Relaxed crystal structures

NaNb3O8 (Ibam), relaxed in r2SCAN:
{"group": "Ibam", "cell": {"a": 7.35, "b": 10.272, "c": 7.089}, "sites": [["Na", "4a", 0, 0, 0.25], ["Nb", "4b", 0.5, 0, 0.25], ["Nb", "8j", 0.2467, 0.2371, 0], ["O", "8j", 0.0183, 0.1653, 0], ["O", "8j", 0.1038, 0.5789, 0], ["O", "16k", 0.1992, 0.3619, 0.1995]]}

AgNb3O8 (Ibam), relaxed in r2SCAN:
{"group": "Ibam", "cell": {"a": 7.396, "b": 10.359, "c": 7.048}, "sites": [["Ag", "4a", 0, 0, 0.25], ["Nb", "4b", 0.5, 0, 0.25], ["Nb", "8j", 0.2453, 0.2338, 0], ["O", "8j", 0.0124, 0.1684, 0], ["O", "8j", 0.1097, 0.5744, 0], ["O", "16k", 0.1924, 0.3581, 0.1994]]}

AuTa3O8 (Ibam), relaxed in r2SCAN:
{"group": "Ibam", "cell": {"a": 7.327, "b": 10.572, "c": 6.905}, "sites": [["Au", "4a", 0, 0, 0.25], ["Ta", "4b", 0.5, 0, 0.25], ["Ta", "8j", 0.2439, 0.2701, 0], ["O", "8j", 0.0031, 0.8239, 0], ["O", "8j", 0.1224, 0.4365, 0], ["O", "16k", 0.1843, 0.3518, 0.296]]}
